Relaxed structures from a DFT study of Mn substituting for Ni at the Σ5 (310)[001] symmetric tilt grain boundary in CsCl-type NiAl

They can include metastable forms and reference structures, such as a clean host or a free molecule. Learned potentials proposed many of the starting structures, and made any amorphous part.

A periodic cell (Al84MnNi83, net moment 3.8 μB), relaxed in r2SCAN with the first 24 atoms held:
168
Lattice="8.5913 0 0 0 9.056 0 0 0 26.1439" pbc="T T T"
Ni 0 1.01 0
Ni 2.864 1.01 0
Ni 5.728 1.01 0
Al 1.432 5.395 0
Al 4.296 5.395 0
Al 7.159 5.395 0
Ni 0 7.196 1.179
Ni 2.864 7.196 1.179
Ni 5.728 7.196 1.179
Al 1.432 2.71 1.275
Al 4.296 2.71 1.275
Al 7.159 2.71 1.275
Al 1.432 0.002 1.853
Al 4.296 0.002 1.853
Al 7.159 0.002 1.853
Al 1.432 0.002 24.291
Al 4.296 0.002 24.291
Al 7.159 0.002 24.291
Al 1.432 2.71 24.869
Al 4.296 2.71 24.869
Al 7.159 2.71 24.869
Ni 0 7.196 24.965
Ni 2.864 7.196 24.965
Ni 5.728 7.196 24.965
Ni 0 4.571 2.001
Ni 2.864 4.572 2.003
Ni 5.728 4.572 2.003
Al 1.432 6.338 2.911
Al 4.296 6.339 2.911
Al 7.16 6.338 2.911
Ni 0 1.766 2.96
Ni 2.863 1.767 2.961
Ni 5.728 1.767 2.962
Ni 0.001 8.169 3.734
Ni 2.864 8.17 3.735
Ni 5.73 8.17 3.735
Al 1.431 3.622 3.842
Al 4.296 3.622 3.842
Al 7.161 3.622 3.842
Al 1.431 0.888 4.725
Al 4.296 0.889 4.724
Al 7.162 0.888 4.725
Ni 0.002 5.435 4.722
Ni 2.864 5.435 4.723
Ni 5.73 5.436 4.723
Al 1.431 7.258 5.585
Al 4.297 7.258 5.581
Al 7.163 7.258 5.585
Ni 0.002 2.696 5.661
Ni 2.863 2.697 5.657
Ni 5.732 2.697 5.657
Al 1.431 4.52 6.53
Al 4.297 4.517 6.527
Al 7.163 4.519 6.53
Ni 2.864 9.048 6.51
Ni 5.731 9.048 6.51
Ni 0.002 9.052 6.52
Al 4.298 1.789 7.446
Ni 0.002 6.347 7.4
Ni 2.866 6.341 7.385
Ni 5.729 6.341 7.385
Al 1.437 1.785 7.456
Al 7.159 1.785 7.456
Ni 0.002 3.599 8.343
Ni 2.864 3.601 8.338
Ni 5.732 3.6 8.338
Al 1.437 8.155 8.313
Al 4.298 8.155 8.3
Al 7.16 8.155 8.313
Al 1.435 5.416 9.216
Al 4.298 5.404 9.212
Al 7.162 5.416 9.216
Ni 0.002 0.893 9.28
Ni 2.891 0.891 9.285
Ni 5.704 0.89 9.285
Ni 0.004 7.27 10.098
Ni 2.89 7.253 10.061
Ni 5.708 7.253 10.06
Al 1.436 2.7 10.153
Al 4.299 2.708 10.157
Al 7.161 2.7 10.153
Ni 0.003 4.464 11.071
Ni 2.861 4.467 11.068
Ni 5.738 4.468 11.068
Al 1.489 9.051 11.076
Al 7.108 9.05 11.076
Al 4.299 9.034 11.186
Al 1.45 6.345 11.792
Al 4.3 6.34 11.797
Al 7.149 6.346 11.792
Ni 0.003 1.785 11.884
Ni 2.872 1.833 11.892
Ni 5.725 1.833 11.892
Al 1.427 3.62 13.073
Al 4.3 3.648 13.073
Al 7.173 3.62 13.073
Ni 2.854 8.068 13.071
Ni 5.746 8.069 13.072
Mn 0.004 8.308 13.073
Ni 0.004 1.784 14.264
Ni 2.873 1.833 14.256
Ni 5.727 1.833 14.256
Al 4.301 6.34 14.35
Al 1.452 6.346 14.354
Al 7.15 6.346 14.354
Al 4.3 9.033 14.96
Ni 0.004 4.463 15.075
Ni 2.862 4.467 15.078
Ni 5.739 4.467 15.078
Al 1.491 9.05 15.07
Al 7.109 9.05 15.071
Al 1.437 2.7 15.994
Al 4.3 2.708 15.99
Al 7.162 2.7 15.994
Ni 0.005 7.27 16.048
Ni 2.891 7.252 16.087
Ni 5.708 7.252 16.087
Ni 0.004 0.892 16.868
Ni 2.893 0.89 16.861
Ni 5.706 0.889 16.862
Al 1.435 5.416 16.93
Al 4.299 5.404 16.934
Al 7.163 5.416 16.93
Ni 0.003 3.6 17.803
Ni 2.865 3.601 17.809
Ni 5.733 3.601 17.809
Al 1.438 8.154 17.833
Al 4.299 8.154 17.846
Al 7.161 8.154 17.833
Al 1.438 1.785 18.69
Al 4.298 1.79 18.699
Al 7.16 1.785 18.69
Ni 0.003 6.346 18.746
Ni 2.867 6.34 18.762
Ni 5.73 6.341 18.762
Al 1.432 4.52 19.616
Al 4.298 4.517 19.619
Al 7.164 4.52 19.616
Ni 2.864 9.048 19.635
Ni 5.732 9.048 19.635
Ni 0.002 9.051 19.625
Ni 0.002 2.697 20.483
Ni 2.863 2.698 20.487
Ni 5.732 2.698 20.487
Al 1.431 7.258 20.56
Al 4.297 7.257 20.564
Al 7.164 7.258 20.56
Al 1.431 0.889 21.42
Al 4.297 0.89 21.421
Al 7.162 0.889 21.419
Ni 0.002 5.435 21.422
Ni 2.864 5.435 21.421
Ni 5.731 5.435 21.421
Al 1.432 3.622 22.302
Al 4.297 3.622 22.303
Al 7.162 3.622 22.302
Ni 0.001 8.17 22.41
Ni 2.864 8.171 22.41
Ni 5.729 8.17 22.409
Ni 0 1.767 23.183
Ni 2.864 1.768 23.182
Ni 5.728 1.768 23.182
Al 1.432 6.338 23.233
Al 4.296 6.339 23.233
Al 7.16 6.338 23.233
Ni 0 4.571 24.144
Ni 2.864 4.572 24.141
Ni 5.728 4.572 24.141

A periodic cell (Al84MnNi83, net moment 4.1 μB), relaxed in r2SCAN with the first 24 atoms held:
168
Lattice="8.5913 0 0 0 9.056 0 0 0 26.1439" pbc="T T T"
Ni 0 1.01 0
Ni 2.864 1.01 0
Ni 5.728 1.01 0
Al 1.432 5.395 0
Al 4.296 5.395 0
Al 7.159 5.395 0
Ni 0 7.196 1.179
Ni 2.864 7.196 1.179
Ni 5.728 7.196 1.179
Al 1.432 2.71 1.275
Al 4.296 2.71 1.275
Al 7.159 2.71 1.275
Al 1.432 0.002 1.853
Al 4.296 0.002 1.853
Al 7.159 0.002 1.853
Al 1.432 0.002 24.291
Al 4.296 0.002 24.291
Al 7.159 0.002 24.291
Al 1.432 2.71 24.869
Al 4.296 2.71 24.869
Al 7.159 2.71 24.869
Ni 0 7.196 24.965
Ni 2.864 7.196 24.965
Ni 5.728 7.196 24.965
Ni 0 4.561 2.006
Ni 2.864 4.561 2.008
Ni 5.728 4.561 2.008
Al 1.432 6.321 2.908
Al 4.296 6.322 2.908
Al 7.16 6.321 2.908
Ni 0 1.752 2.959
Ni 2.864 1.752 2.96
Ni 5.727 1.752 2.96
Ni 0.001 8.147 3.733
Ni 2.865 8.148 3.731
Ni 5.729 8.148 3.731
Al 1.432 3.594 3.844
Al 4.297 3.595 3.844
Al 7.161 3.594 3.845
Al 1.433 0.856 4.719
Al 4.296 0.855 4.721
Al 7.16 0.856 4.719
Ni 0.002 5.4 4.722
Ni 2.864 5.401 4.723
Ni 5.73 5.401 4.722
Al 1.433 7.216 5.575
Al 4.297 7.219 5.573
Al 7.161 7.216 5.575
Ni 0.002 2.647 5.663
Ni 2.864 2.648 5.659
Ni 5.732 2.648 5.659
Al 1.433 4.462 6.527
Al 4.298 4.463 6.523
Al 7.162 4.462 6.527
Ni 0.002 8.996 6.499
Ni 2.862 8.999 6.502
Ni 5.734 8.999 6.502
Al 4.298 1.723 7.45
Ni 0.002 6.286 7.375
Ni 2.866 6.285 7.368
Ni 5.73 6.285 7.369
Al 1.432 1.718 7.458
Al 7.164 1.718 7.458
Ni 0.002 3.527 8.342
Ni 2.872 3.527 8.336
Ni 5.725 3.526 8.336
Al 1.434 8.09 8.3
Al 4.299 8.092 8.29
Al 7.163 8.09 8.3
Al 1.436 5.338 9.199
Al 4.299 5.329 9.197
Al 7.161 5.338 9.199
Ni 0.003 0.807 9.331
Ni 2.881 0.813 9.292
Ni 5.716 0.813 9.292
Ni 2.89 7.165 10.038
Ni 5.709 7.165 10.037
Al 1.445 2.625 10.138
Al 7.153 2.624 10.138
Ni 0.004 7.165 10.059
Al 4.299 2.619 10.171
Ni 0.004 4.36 11.069
Ni 2.869 4.387 11.062
Ni 5.731 4.387 11.062
Al 1.495 8.891 11.087
Al 7.103 8.891 11.087
Al 4.299 8.971 11.16
Al 1.448 6.256 11.773
Al 4.3 6.274 11.777
Al 7.152 6.256 11.773
Ni 2.827 1.749 11.908
Ni 5.771 1.749 11.909
Mn 0.004 1.635 12.156
Ni 0.004 7.996 12.926
Ni 2.868 8.048 13.03
Ni 5.732 8.047 13.03
Al 4.3 3.643 13.073
Al 1.461 3.738 13.126
Al 7.139 3.738 13.126
Ni 2.841 1.968 14.277
Ni 5.758 1.968 14.277
Al 1.429 6.408 14.324
Al 4.3 6.415 14.326
Al 7.171 6.407 14.324
Ni 0.004 2.08 14.405
Al 1.406 0.086 14.829
Al 7.193 0.085 14.829
Al 4.3 0.086 14.852
Ni 2.884 4.58 15.103
Ni 5.716 4.58 15.104
Ni 0.004 4.583 15.155
Al 4.299 2.786 16.003
Ni 0.004 7.356 16.014
Ni 2.859 7.378 15.989
Ni 5.74 7.378 15.989
Al 1.478 2.817 16.063
Al 7.121 2.817 16.064
Ni 0.003 0.944 16.803
Ni 2.865 0.923 16.78
Ni 5.734 0.923 16.781
Al 1.446 5.522 16.936
Al 4.299 5.527 16.926
Al 7.152 5.522 16.936
Ni 0.003 3.694 17.825
Ni 2.889 3.701 17.832
Ni 5.708 3.7 17.832
Al 1.435 8.221 17.793
Al 4.299 8.217 17.787
Al 7.163 8.221 17.794
Al 4.298 1.833 18.65
Al 1.441 1.841 18.661
Al 7.156 1.841 18.661
Ni 0.003 6.414 18.755
Ni 2.869 6.421 18.756
Ni 5.727 6.42 18.756
Ni 0.003 0.047 19.589
Ni 2.868 0.041 19.593
Ni 5.727 0.041 19.592
Al 1.437 4.582 19.622
Al 4.298 4.589 19.632
Al 7.159 4.582 19.622
Ni 0.002 2.74 20.46
Ni 2.87 2.736 20.465
Ni 5.725 2.736 20.464
Al 1.433 7.31 20.555
Al 4.297 7.31 20.559
Al 7.161 7.31 20.555
Al 1.433 0.922 21.398
Al 4.297 0.92 21.399
Al 7.16 0.922 21.397
Ni 0.001 5.476 21.424
Ni 2.864 5.478 21.433
Ni 5.73 5.478 21.433
Al 1.433 3.643 22.294
Al 4.297 3.644 22.297
Al 7.16 3.643 22.294
Ni 0.001 8.198 22.407
Ni 2.864 8.197 22.41
Ni 5.729 8.197 22.409
Ni 0 1.782 23.173
Ni 2.864 1.782 23.172
Ni 5.728 1.782 23.172
Al 1.431 6.358 23.233
Al 4.296 6.358 23.234
Al 7.161 6.358 23.232
Ni 0 4.578 24.138
Ni 2.863 4.58 24.139
Ni 5.728 4.579 24.138

A periodic cell (Al84MnNi83, net moment 3.6 μB), relaxed in r2SCAN with the first 24 atoms held:
168
Lattice="8.5913 0 0 0 9.056 0 0 0 26.1439" pbc="T T T"
Ni 0 1.01 0
Ni 2.864 1.01 0
Ni 5.728 1.01 0
Al 1.432 5.395 0
Al 4.296 5.395 0
Al 7.159 5.395 0
Ni 0 7.196 1.179
Ni 2.864 7.196 1.179
Ni 5.728 7.196 1.179
Al 1.432 2.71 1.275
Al 4.296 2.71 1.275
Al 7.159 2.71 1.275
Al 1.432 0.002 1.853
Al 4.296 0.002 1.853
Al 7.159 0.002 1.853
Al 1.432 0.002 24.291
Al 4.296 0.002 24.291
Al 7.159 0.002 24.291
Al 1.432 2.71 24.869
Al 4.296 2.71 24.869
Al 7.159 2.71 24.869
Ni 0 7.196 24.965
Ni 2.864 7.196 24.965
Ni 5.728 7.196 24.965
Ni 0 4.569 2.009
Ni 2.864 4.57 2.01
Ni 5.728 4.57 2.009
Al 1.432 6.34 2.912
Al 4.296 6.34 2.91
Al 7.161 6.34 2.912
Ni 0 1.77 2.965
Ni 2.862 1.772 2.962
Ni 5.73 1.771 2.962
Ni 0.001 8.175 3.732
Ni 2.863 8.176 3.729
Ni 5.731 8.176 3.73
Al 4.297 3.62 3.85
Al 1.431 3.622 3.852
Al 7.162 3.622 3.853
Al 1.432 0.895 4.73
Al 4.296 0.899 4.722
Al 7.161 0.895 4.73
Ni 0.001 5.444 4.731
Ni 2.866 5.439 4.721
Ni 5.728 5.44 4.721
Al 1.434 7.267 5.582
Al 4.297 7.27 5.571
Al 7.161 7.267 5.582
Ni 0.002 2.693 5.682
Ni 2.863 2.694 5.676
Ni 5.732 2.694 5.677
Ni 0.002 0.008 6.516
Ni 2.876 0.007 6.508
Ni 5.718 0.007 6.508
Al 1.433 4.529 6.532
Al 4.297 4.519 6.527
Al 7.162 4.529 6.532
Ni 0.002 6.37 7.413
Ni 2.885 6.358 7.372
Ni 5.709 6.358 7.371
Al 1.433 1.788 7.49
Al 4.298 1.785 7.487
Al 7.162 1.788 7.49
Ni 0.002 3.613 8.345
Ni 2.869 3.615 8.34
Ni 5.727 3.616 8.34
Al 1.478 8.18 8.282
Al 4.298 8.178 8.33
Al 7.119 8.18 8.282
Al 1.469 5.429 9.208
Al 7.128 5.43 9.208
Al 4.298 5.451 9.22
Ni 0.002 0.844 9.386
Ni 2.858 0.884 9.365
Ni 5.737 0.884 9.366
Al 4.298 2.728 10.138
Ni 2.869 7.318 10.115
Ni 5.729 7.318 10.115
Mn 0.004 7.374 10.118
Al 1.435 2.737 10.156
Al 7.162 2.737 10.156
Ni 0.004 4.551 11.039
Ni 2.885 4.5 11.07
Ni 5.713 4.501 11.07
Al 4.298 0.027 11.271
Al 1.481 0.064 11.345
Al 7.116 0.064 11.345
Al 1.479 6.353 11.837
Al 4.299 6.368 11.813
Al 7.12 6.353 11.837
Ni 0.002 1.94 11.895
Ni 2.887 1.929 11.896
Ni 5.709 1.929 11.896
Al 1.439 3.669 13.087
Al 4.3 3.675 13.1
Al 7.161 3.67 13.087
Ni 0.004 8.007 13.086
Ni 2.892 8.035 13.148
Ni 5.707 8.035 13.147
Ni 0.004 1.826 14.256
Ni 2.866 1.818 14.254
Ni 5.734 1.818 14.254
Al 1.441 6.318 14.379
Al 4.3 6.313 14.373
Al 7.16 6.318 14.378
Al 1.431 9.026 14.959
Al 4.3 9.031 14.982
Al 7.169 9.026 14.959
Ni 0.004 4.459 15.092
Ni 2.871 4.452 15.106
Ni 5.728 4.452 15.106
Al 1.434 2.686 15.993
Al 4.3 2.681 15.995
Al 7.165 2.686 15.993
Ni 0.004 7.261 16.06
Ni 2.869 7.262 16.069
Ni 5.73 7.262 16.069
Ni 0.004 0.861 16.829
Ni 2.862 0.863 16.833
Ni 5.736 0.863 16.833
Al 1.434 5.41 16.943
Al 4.299 5.409 16.945
Al 7.163 5.41 16.943
Ni 0.003 3.591 17.807
Ni 2.866 3.588 17.806
Ni 5.732 3.588 17.806
Al 1.433 8.143 17.829
Al 4.299 8.146 17.832
Al 7.165 8.144 17.829
Al 1.433 1.771 18.677
Al 4.298 1.771 18.676
Al 7.164 1.771 18.677
Ni 0.003 6.337 18.77
Ni 2.865 6.34 18.766
Ni 5.731 6.34 18.766
Al 1.434 4.51 19.617
Al 4.298 4.511 19.616
Al 7.161 4.51 19.617
Ni 0.002 9.04 19.626
Ni 2.865 9.042 19.624
Ni 5.731 9.042 19.624
Ni 0.002 2.686 20.476
Ni 2.865 2.685 20.474
Ni 5.729 2.685 20.474
Al 1.434 7.254 20.565
Al 4.297 7.255 20.564
Al 7.161 7.254 20.565
Al 1.433 0.883 21.416
Al 4.297 0.883 21.415
Al 7.16 0.883 21.416
Ni 0.001 5.43 21.424
Ni 2.865 5.43 21.423
Ni 5.729 5.43 21.423
Al 1.433 3.615 22.298
Al 4.297 3.615 22.297
Al 7.16 3.615 22.297
Ni 0.001 8.168 22.412
Ni 2.865 8.168 22.412
Ni 5.728 8.168 22.412
Ni 0 1.766 23.18
Ni 2.864 1.765 23.18
Ni 5.727 1.765 23.179
Al 1.433 6.336 23.234
Al 4.296 6.336 23.234
Al 7.16 6.336 23.234
Ni 0 4.569 24.137
Ni 2.864 4.569 24.138
Ni 5.728 4.569 24.138

A periodic cell (Al84MnNi83, net moment 3.9 μB), relaxed in r2SCAN with the first 24 atoms held:
168
Lattice="8.5913 0 0 0 9.056 0 0 0 26.1439" pbc="T T T"
Ni 0 1.01 0
Ni 2.864 1.01 0
Ni 5.728 1.01 0
Al 1.432 5.395 0
Al 4.296 5.395 0
Al 7.159 5.395 0
Ni 0 7.196 1.179
Ni 2.864 7.196 1.179
Ni 5.728 7.196 1.179
Al 1.432 2.71 1.275
Al 4.296 2.71 1.275
Al 7.159 2.71 1.275
Al 1.432 0.002 1.853
Al 4.296 0.002 1.853
Al 7.159 0.002 1.853
Al 1.432 0.002 24.291
Al 4.296 0.002 24.291
Al 7.159 0.002 24.291
Al 1.432 2.71 24.869
Al 4.296 2.71 24.869
Al 7.159 2.71 24.869
Ni 0 7.196 24.965
Ni 2.864 7.196 24.965
Ni 5.728 7.196 24.965
Ni 0 4.571 2.006
Ni 2.864 4.572 2.006
Ni 5.728 4.572 2.006
Al 1.432 6.342 2.91
Al 4.296 6.342 2.911
Al 7.16 6.342 2.91
Ni 0 1.77 2.965
Ni 2.864 1.77 2.965
Ni 5.727 1.77 2.965
Ni 0.001 8.175 3.734
Ni 2.864 8.177 3.732
Ni 5.729 8.177 3.732
Al 1.432 3.624 3.848
Al 4.296 3.624 3.847
Al 7.161 3.624 3.848
Al 1.43 0.896 4.732
Al 4.296 0.895 4.732
Al 7.162 0.896 4.732
Ni 0.002 5.445 4.72
Ni 2.864 5.445 4.719
Ni 5.73 5.445 4.719
Al 1.433 7.27 5.582
Al 4.297 7.272 5.578
Al 7.161 7.27 5.582
Ni 0.001 2.703 5.676
Ni 2.865 2.7 5.671
Ni 5.73 2.7 5.671
Ni 0.001 -0.001 6.527
Ni 2.858 0.004 6.518
Ni 5.737 0.004 6.518
Al 1.432 4.532 6.529
Al 4.297 4.535 6.522
Al 7.162 4.532 6.529
Ni 0.002 6.368 7.385
Ni 2.868 6.366 7.381
Ni 5.727 6.365 7.381
Al 1.433 1.792 7.474
Al 4.298 1.791 7.471
Al 7.162 1.792 7.474
Ni 2.877 3.627 8.329
Ni 5.719 3.627 8.328
Al 1.432 8.173 8.333
Al 4.298 8.173 8.301
Al 7.165 8.173 8.333
Ni 0.002 3.635 8.358
Al 4.298 5.443 9.223
Al 1.461 5.465 9.196
Al 7.135 5.465 9.196
Ni 0.002 0.873 9.338
Ni 2.886 0.876 9.332
Ni 5.709 0.877 9.332
Al 1.476 2.681 10.111
Al 7.12 2.681 10.112
Ni 0.004 7.275 10.132
Ni 2.897 7.32 10.085
Ni 5.701 7.32 10.085
Al 4.298 2.735 10.153
Ni 2.84 4.492 11.082
Ni 5.758 4.492 11.082
Al 1.434 0.035 11.233
Al 4.299 0.018 11.242
Al 7.163 0.035 11.233
Mn 0.004 4.483 11.167
Al 1.509 6.436 11.812
Al 4.299 6.361 11.802
Al 7.09 6.437 11.812
Ni 2.877 1.885 11.898
Ni 5.72 1.885 11.898
Ni 0.003 1.958 11.887
Al 4.3 3.661 13.103
Ni 0.004 8.053 13.094
Ni 2.874 8.065 13.106
Ni 5.725 8.065 13.106
Al 1.494 3.624 13.181
Al 7.106 3.624 13.181
Ni 0.005 1.805 14.253
Ni 2.887 1.81 14.271
Ni 5.714 1.81 14.272
Al 1.441 6.314 14.355
Al 4.3 6.321 14.356
Al 7.16 6.314 14.355
Al 1.439 9.021 14.963
Al 4.3 9.012 14.98
Al 7.161 9.021 14.962
Ni 0.004 4.467 15.107
Ni 2.879 4.463 15.13
Ni 5.721 4.463 15.131
Al 1.436 2.681 15.997
Al 4.3 2.68 16.013
Al 7.164 2.681 15.998
Ni 0.004 7.252 16.049
Ni 2.867 7.248 16.066
Ni 5.733 7.248 16.066
Ni 0.004 0.853 16.827
Ni 2.865 0.853 16.837
Ni 5.733 0.853 16.837
Al 1.433 5.409 16.947
Al 7.166 5.409 16.947
Al 4.299 5.413 16.955
Ni 0.004 3.588 17.811
Ni 2.864 3.59 17.813
Ni 5.734 3.59 17.813
Al 1.432 8.138 17.826
Al 4.299 8.139 17.83
Al 7.166 8.138 17.826
Al 1.432 1.767 18.677
Al 4.298 1.768 18.68
Al 7.165 1.767 18.677
Ni 0.003 6.336 18.769
Ni 2.865 6.339 18.771
Ni 5.732 6.339 18.771
Al 1.433 4.509 19.621
Al 4.298 4.509 19.621
Al 7.163 4.509 19.621
Ni 0.002 9.036 19.626
Ni 2.864 9.037 19.621
Ni 5.732 9.037 19.621
Ni 0.002 2.682 20.477
Ni 2.864 2.684 20.473
Ni 5.731 2.684 20.473
Al 1.433 7.253 20.567
Al 4.297 7.254 20.566
Al 7.162 7.253 20.567
Al 1.434 0.881 21.415
Al 4.297 0.882 21.413
Al 7.16 0.881 21.415
Ni 0.002 5.429 21.427
Ni 2.865 5.43 21.426
Ni 5.729 5.43 21.425
Al 1.433 3.614 22.298
Al 4.297 3.613 22.297
Al 7.16 3.614 22.298
Ni 0.001 8.167 22.413
Ni 2.865 8.167 22.412
Ni 5.728 8.167 22.412
Ni 0 1.765 23.179
Ni 2.865 1.764 23.179
Ni 5.727 1.764 23.179
Al 1.433 6.335 23.235
Al 4.296 6.335 23.235
Al 7.16 6.335 23.235
Ni 0 4.568 24.138
Ni 2.865 4.568 24.139
Ni 5.727 4.568 24.138

A slab (Al84MnNi83, net moment 6.2 μB), relaxed in r2SCAN with the first 24 atoms held:
168
Lattice="8.5913 0 0 0 9.056 0 0 0 38.56" pbc="T T F"
Al 1.433 8.987 15.665
Al 4.297 8.987 15.665
Al 7.16 8.987 15.665
Al 1.433 2.622 16.239
Al 4.297 2.622 16.239
Al 7.16 2.622 16.239
Ni 0.001 7.125 16.329
Ni 2.865 7.125 16.329
Ni 5.728 7.125 16.329
Ni 0.001 0.925 17.533
Ni 2.865 0.925 17.533
Ni 5.728 0.925 17.533
Al 1.433 5.325 17.505
Al 4.297 5.325 17.505
Al 7.16 5.325 17.505
Ni 0.001 7.131 18.692
Ni 2.865 7.131 18.692
Ni 5.728 7.131 18.692
Al 1.433 2.632 18.786
Al 4.297 2.632 18.786
Al 7.16 2.632 18.786
Al 1.433 8.985 19.389
Al 4.297 8.985 19.389
Al 7.16 8.985 19.389
Mn 0.002 4.819 6.173
Al 1.438 8.826 6.498
Al 4.298 8.808 6.497
Al 7.159 8.826 6.498
Ni 2.814 4.559 6.639
Ni 5.782 4.559 6.64
Al 4.298 2.725 7.245
Al 1.441 2.707 7.258
Al 7.155 2.706 7.258
Ni 0.003 7.135 7.403
Ni 2.853 7.122 7.389
Ni 5.744 7.122 7.388
Ni 0.003 0.875 8.123
Ni 2.877 0.86 8.127
Ni 5.719 0.86 8.127
Al 4.298 5.369 8.318
Al 1.435 5.367 8.363
Al 7.161 5.367 8.364
Ni 0.003 3.509 9.208
Ni 2.868 3.507 9.207
Ni 5.729 3.507 9.207
Al 1.441 8.079 9.171
Al 4.298 8.068 9.16
Al 7.155 8.079 9.171
Al 1.439 1.689 10.016
Al 4.298 1.69 10.016
Al 7.158 1.689 10.016
Ni 0.002 6.287 10.151
Ni 2.874 6.283 10.155
Ni 5.721 6.283 10.155
Al 1.436 4.438 10.992
Al 4.298 4.435 10.985
Al 7.16 4.438 10.992
Ni 0.002 8.959 10.991
Ni 2.87 8.957 10.996
Ni 5.726 8.956 10.996
Ni 0.002 2.6 11.83
Ni 2.866 2.599 11.84
Ni 5.729 2.599 11.839
Al 1.434 7.181 11.937
Al 4.297 7.18 11.942
Al 7.161 7.181 11.937
Al 1.433 0.805 12.775
Al 4.297 0.806 12.778
Al 7.161 0.805 12.775
Ni 0.002 5.357 12.797
Ni 2.866 5.353 12.798
Ni 5.728 5.354 12.798
Al 1.432 3.538 13.662
Al 4.297 3.538 13.662
Al 7.163 3.538 13.662
Ni 0.002 8.096 13.778
Ni 2.865 8.097 13.778
Ni 5.73 8.097 13.778
Ni 0.001 1.693 14.53
Ni 2.864 1.692 14.534
Ni 5.73 1.692 14.533
Al 1.433 6.258 14.605
Al 4.297 6.258 14.606
Al 7.161 6.258 14.605
Ni 0.001 4.486 15.505
Ni 2.865 4.485 15.503
Ni 5.729 4.485 15.503
Ni 0.002 4.506 19.5
Ni 2.865 4.506 19.499
Ni 5.729 4.506 19.499
Al 1.433 6.27 20.427
Al 4.297 6.27 20.428
Al 7.161 6.27 20.427
Ni 0.001 1.698 20.487
Ni 2.865 1.698 20.488
Ni 5.729 1.698 20.488
Al 1.434 3.562 21.346
Al 4.297 3.563 21.346
Al 7.161 3.562 21.346
Ni 0.002 8.091 21.275
Ni 2.865 8.091 21.275
Ni 5.729 8.091 21.275
Ni 0.002 5.371 22.235
Ni 2.866 5.371 22.235
Ni 5.73 5.371 22.235
Al 1.433 0.814 22.254
Al 4.297 0.814 22.254
Al 7.161 0.814 22.254
Ni 0.002 2.644 23.149
Ni 2.866 2.645 23.15
Ni 5.73 2.645 23.15
Al 1.434 7.18 23.131
Al 4.298 7.18 23.131
Al 7.162 7.18 23.131
Al 1.434 4.463 24.049
Al 4.298 4.464 24.049
Al 7.162 4.464 24.049
Ni 0.003 8.975 24.059
Ni 2.866 8.975 24.059
Ni 5.73 8.975 24.059
Al 1.435 1.743 24.946
Al 4.299 1.743 24.946
Al 7.162 1.743 24.946
Ni 0.003 6.265 24.962
Ni 2.867 6.265 24.962
Ni 5.73 6.265 24.962
Ni 0.003 3.557 25.852
Ni 2.867 3.556 25.851
Ni 5.731 3.556 25.851
Al 1.435 8.072 25.862
Al 4.299 8.072 25.862
Al 7.163 8.072 25.862
Ni 0.003 0.859 26.747
Ni 2.867 0.859 26.747
Ni 5.731 0.859 26.747
Al 1.435 5.348 26.796
Al 4.299 5.348 26.796
Al 7.163 5.348 26.796
Al 1.436 2.677 27.667
Al 4.3 2.677 27.667
Al 7.163 2.677 27.667
Ni 0.004 7.143 27.662
Ni 2.868 7.143 27.662
Ni 5.731 7.143 27.662
Al 1.436 8.983 28.52
Al 4.3 8.983 28.52
Al 7.163 8.983 28.52
Ni 0.004 4.467 28.676
Ni 2.868 4.467 28.676
Ni 5.731 4.467 28.676
Ni 0.004 1.724 29.398
Ni 2.868 1.724 29.398
Ni 5.731 1.724 29.398
Al 1.436 6.289 29.569
Al 4.3 6.289 29.57
Al 7.163 6.289 29.569
Ni 0.004 8.129 30.23
Ni 2.868 8.129 30.23
Ni 5.731 8.129 30.23
Al 1.436 3.507 30.442
Al 4.3 3.507 30.442
Al 7.163 3.507 30.442
Al 1.436 0.708 31.292
Al 4.3 0.707 31.292
Al 7.164 0.708 31.292
Ni 0.004 2.458 32.03
Ni 2.868 2.458 32.03
Ni 5.732 2.458 32.03
